Relaxed point defects in Ca3Cd2O5 (Immm)

Each is one defect in a periodic cell, named by the atoms that it adds and removes. Nearby atoms may have rearranged, and its site needn't be the most stable one. Unless it was free, the lattice is the bulk crystal's, which may come from another functional.

One interstitial H atom (Ca18Cd12HO30, charge -1), loosely relaxed in r2SCAN+rVV10:
61
Lattice="-5.0359 8.3476 2.37 -5.0359 -8.3476 -2.37 -3.3573 0 9.4801" pbc="T T T"
O -5.029 -4.995 0.013
Ca -6.713 -3.311 0.027
Ca -3.359 -3.316 0.029
O -8.394 -1.669 0.028
O -1.679 -1.665 0.03
O -5.036 -1.738 0.144
O -6.733 -6.662 2.317
O -3.342 0.003 2.349
Ca -5.042 -5.039 2.376
O -6.731 -3.38 2.405
O -3.344 -3.408 2.387
Cd -8.385 -1.667 2.372
Cd -5.03 -1.678 2.388
O -10.061 -0.001 2.37
O -6.739 0.005 2.356
Cd -8.387 1.671 2.373
Cd -5.031 1.683 2.384
Cd -1.689 1.676 2.361
O -6.732 3.384 2.395
O -3.348 3.405 2.379
Ca -5.04 5.037 2.395
Cd -6.767 -6.638 4.735
O -8.397 -4.969 4.746
O -5.017 -1.69 4.683
Ca -10.098 0.001 4.738
Ca -6.689 0 4.733
Ca -3.356 0 4.739
O -5.016 1.684 4.684
Ca -6.708 3.307 4.75
Ca -3.357 3.327 4.728
Cd -6.727 6.673 4.731
Ca -10.08 -3.303 4.752
Ca -6.709 -3.309 4.754
O -8.392 -1.659 4.772
O -8.393 1.653 4.776
O -5.032 4.987 4.759
O -10.423 0 7.004
O -6.355 -0.002 6.996
Ca -8.389 -8.344 7.105
Ca -8.393 -5.026 7.134
O -10.05 -3.352 7.124
O -6.735 -3.35 7.125
Cd -8.394 -1.653 7.119
Cd -4.982 -1.704 7.108
O -3.356 0.008 7.112
Cd -8.394 1.667 7.121
Cd -4.982 1.709 7.106
O -10.063 3.359 7.126
O -6.72 3.359 7.126
Ca -8.391 5.017 7.102
O -6.733 6.659 7.057
H -8.372 0.01 7.974
Ca -10.043 0.007 9.406
Ca -6.742 0.006 9.408
O -11.752 1.679 9.504
O -5.035 1.678 9.507
Ca -10.087 3.325 9.507
Ca -6.705 3.326 9.501
O -8.397 4.992 9.488
Cd -6.768 6.645 9.478
O -8.398 1.765 9.615
